Relaxed structures: YPdSn

In YPdSn, one Pd atom in 9 (next to 6 Sn and 3 Y) was replaced by Ni or Pt. All runs used one cell of 27 atoms, in which the atoms and the lattice relaxed.

YPdSn (P31m), relaxed in r2SCAN:
{"group": "P31m", "cell": {"a": 7.497, "c": 4.016}, "sites": [["Pd", "1a", 0, 0, 0.9996], ["Pd", "2b", "1/3", "2/3", 0.5005], ["Sn", "3c", 0, 0.7427, 0.4996], ["Y", "3c", 0, 0.407, 0.0002]]}

YPdSn (P31m), relaxed in PBEsol:
{"group": "P31m", "cell": {"a": 7.434, "c": 3.969}, "sites": [["Pd", "1a", 0, 0, 0.9996], ["Pd", "2b", "1/3", "2/3", 0.5005], ["Sn", "3c", 0, 0.7423, 0.4997], ["Y", "3c", 0, 0.4075, 0.0001]]}

YPdSn (P31m), relaxed in r2SCAN+rVV10:
{"group": "P31m", "cell": {"a": 7.467, "c": 3.998}, "sites": [["Pd", "1a", 0, 0, 0.0004], ["Pd", "2b", "1/3", "2/3", 0.4995], ["Sn", "3c", 0, 0.2573, 0.5003], ["Y", "3c", 0, 0.5928, 0.9999]]}

YPdSn (P31m), relaxed in HISS:
{"group": "P31m", "cell": {"a": 7.48, "c": 4.001}, "sites": [["Pd", "1a", 0, 0, 0.9995], ["Pd", "2b", "1/3", "2/3", 0.5005], ["Sn", "3c", 0, 0.7443, 0.4996], ["Y", "3c", 0, 0.4077, 0.0002]]}

YPdSn (P31m), relaxed in HSE06:
{"group": "P31m", "cell": {"a": 7.491, "c": 4.006}, "sites": [["Pd", "1a", 0, 0, 0.0005], ["Pd", "2b", "1/3", "2/3", 0.4995], ["Sn", "3c", 0, 0.2562, 0.5004], ["Y", "3c", 0, 0.5922, 0.9998]]}

Ni substituting for Pd (next to 6 Sn and 3 Y) in YPdSn (P31m), 1 in 9, relaxed in r2SCAN:
{"group": "R3m", "cell": {"a": 12.96, "c": 11.961}, "sites": [["Ni", "3a", 0, 0, 0.9998], ["Pd", "3a", 0, 0, 0.3328], ["Pd", "3a", 0, 0, 0.6671], ["Pd", "18c", 0.0005, 0.3338, 0.8335], ["Sn", "9b", 0.084, 0.168, 0.8379], ["Sn", "9b", 0.084, 0.1681, 0.1614], ["Sn", "9b", 0.0859, 0.1718, 0.5004], ["Y", "9b", 0.1972, 0.3945, 0.333], ["Y", "9b", 0.1981, 0.3962, 0.6676], ["Y", "9b", 0.1985, 0.397, 0.9994]]}

Ni substituting for Pd (next to 6 Sn and 3 Y) in YPdSn (P31m), 1 in 9, relaxed in PBEsol:
{"group": "R3m", "cell": {"a": 12.858, "c": 11.817}, "sites": [["Ni", "3a", 0, 0, 0.9998], ["Pd", "3a", 0, 0, 0.3327], ["Pd", "3a", 0, 0, 0.6673], ["Pd", "18c", 0.0005, 0.3338, 0.8335], ["Sn", "9b", 0.0843, 0.1686, 0.1613], ["Sn", "9b", 0.0843, 0.1686, 0.838], ["Sn", "9b", 0.086, 0.1721, 0.5005], ["Y", "9b", 0.1971, 0.3942, 0.3331], ["Y", "9b", 0.1979, 0.3958, 0.6675], ["Y", "9b", 0.1984, 0.3969, 0.9994]]}

Ni substituting for Pd (next to 6 Sn and 3 Y) in YPdSn (P31m), 1 in 9, relaxed in r2SCAN+rVV10:
{"group": "R3m", "cell": {"a": 12.914, "c": 11.901}, "sites": [["Ni", "3a", 0, 0, 0.9998], ["Pd", "3a", 0, 0, 0.3327], ["Pd", "3a", 0, 0, 0.6673], ["Pd", "18c", 0.0005, 0.3338, 0.8335], ["Sn", "9b", 0.0841, 0.1681, 0.8379], ["Sn", "9b", 0.0841, 0.1681, 0.1614], ["Sn", "9b", 0.0859, 0.1718, 0.5005], ["Y", "9b", 0.1972, 0.3944, 0.333], ["Y", "9b", 0.198, 0.396, 0.6675], ["Y", "9b", 0.1985, 0.3969, 0.9994]]}

Ni substituting for Pd (next to 6 Sn and 3 Y) in YPdSn (P31m), 1 in 9, relaxed in HISS:
{"group": "R3m", "cell": {"a": 12.932, "c": 11.914}, "sites": [["Ni", "3a", 0, 0, 0.9998], ["Pd", "3a", 0, 0, 0.3325], ["Pd", "3a", 0, 0, 0.6674], ["Pd", "18c", 0.0004, 0.3337, 0.8335], ["Sn", "9b", 0.0835, 0.167, 0.8384], ["Sn", "9b", 0.0835, 0.1671, 0.161], ["Sn", "9b", 0.0853, 0.1706, 0.5004], ["Y", "9b", 0.197, 0.3941, 0.3332], ["Y", "9b", 0.1976, 0.3952, 0.6676], ["Y", "9b", 0.1983, 0.3967, 0.9993]]}

Ni substituting for Pd (next to 6 Sn and 3 Y) in YPdSn (P31m), 1 in 9, relaxed in HSE06:
{"group": "R3m", "cell": {"a": 12.955, "c": 11.925}, "sites": [["Ni", "3a", 0, 0, 0.9998], ["Pd", "3a", 0, 0, 0.3325], ["Pd", "3a", 0, 0, 0.6674], ["Pd", "18c", 0, 0.3329, 0.1668], ["Sn", "9b", 0.0838, 0.1675, 0.8382], ["Sn", "9b", 0.0838, 0.1676, 0.1612], ["Sn", "9b", 0.0855, 0.171, 0.5004], ["Y", "9b", 0.197, 0.3941, 0.3332], ["Y", "9b", 0.1976, 0.3952, 0.6676], ["Y", "9b", 0.1983, 0.3967, 0.9993]]}

Pt substituting for Pd (next to 6 Sn and 3 Y) in YPdSn (P31m), 1 in 9, relaxed in r2SCAN:
{"group": "R3m", "cell": {"a": 12.984, "c": 12.047}, "sites": [["Pd", "3a", 0, 0, 0.3333], ["Pd", "3a", 0, 0, 0.6665], ["Pd", "18c", 0.0005, 0.3334, 0.8335], ["Pt", "3a", 0, 0, 0.9998], ["Sn", "9b", 0.0859, 0.1718, 0.1671], ["Sn", "9b", 0.0859, 0.1719, 0.8322], ["Sn", "9b", 0.086, 0.172, 0.5003], ["Y", "9b", 0.1977, 0.3953, 0.3333], ["Y", "9b", 0.198, 0.3961, 0.0003], ["Y", "9b", 0.1986, 0.3971, 0.6666]]}

Pt substituting for Pd (next to 6 Sn and 3 Y) in YPdSn (P31m), 1 in 9, relaxed in PBEsol:
{"group": "R3m", "cell": {"a": 12.879, "c": 11.912}, "sites": [["Pd", "3a", 0, 0, 0.3334], ["Pd", "3a", 0, 0, 0.6664], ["Pd", "18c", 0.0004, 0.3334, 0.8335], ["Pt", "3a", 0, 0, 0.9998], ["Sn", "9b", 0.0861, 0.1722, 0.1674], ["Sn", "9b", 0.0861, 0.1722, 0.5003], ["Sn", "9b", 0.0861, 0.1723, 0.832], ["Y", "9b", 0.1975, 0.395, 0.3333], ["Y", "9b", 0.1977, 0.3955, 0.0003], ["Y", "9b", 0.1984, 0.3968, 0.6665]]}

Pt substituting for Pd (next to 6 Sn and 3 Y) in YPdSn (P31m), 1 in 9, relaxed in r2SCAN+rVV10:
{"group": "R3m", "cell": {"a": 12.937, "c": 11.99}, "sites": [["Pd", "3a", 0, 0, 0.3332], ["Pd", "3a", 0, 0, 0.6666], ["Pd", "18c", 0.0005, 0.3334, 0.8335], ["Pt", "3a", 0, 0, 0.9998], ["Sn", "9b", 0.0859, 0.1719, 0.1672], ["Sn", "9b", 0.086, 0.1719, 0.5002], ["Sn", "9b", 0.086, 0.1719, 0.8323], ["Y", "9b", 0.1976, 0.3952, 0.3333], ["Y", "9b", 0.1979, 0.3959, 0.0002], ["Y", "9b", 0.1985, 0.3969, 0.6666]]}

Pt substituting for Pd (next to 6 Sn and 3 Y) in YPdSn (P31m), 1 in 9, relaxed in HISS:
{"group": "R3m", "cell": {"a": 12.958, "c": 11.994}, "sites": [["Pd", "3a", 0, 0, 0.3331], ["Pd", "3a", 0, 0, 0.6666], ["Pd", "18c", 0.0005, 0.3334, 0.8335], ["Pt", "3a", 0, 0, 0.9998], ["Sn", "9b", 0.0853, 0.1706, 0.8326], ["Sn", "9b", 0.0853, 0.1707, 0.1667], ["Sn", "9b", 0.0854, 0.1708, 0.5003], ["Y", "9b", 0.1974, 0.3947, 0.3333], ["Y", "9b", 0.1979, 0.3959, 0.0002], ["Y", "9b", 0.1983, 0.3966, 0.6667]]}

Pt substituting for Pd (next to 6 Sn and 3 Y) in YPdSn (P31m), 1 in 9, relaxed in HSE06:
{"group": "R3m", "cell": {"a": 12.98, "c": 12.006}, "sites": [["Pd", "3a", 0, 0, 0.3332], ["Pd", "3a", 0, 0, 0.6665], ["Pd", "18c", 0.0005, 0.3334, 0.8335], ["Pt", "3a", 0, 0, 0.9998], ["Sn", "9b", 0.0856, 0.1711, 0.167], ["Sn", "9b", 0.0856, 0.1711, 0.8323], ["Sn", "9b", 0.0856, 0.1713, 0.5003], ["Y", "9b", 0.1974, 0.3948, 0.3333], ["Y", "9b", 0.1979, 0.3957, 0.0002], ["Y", "9b", 0.1984, 0.3967, 0.6667]]}
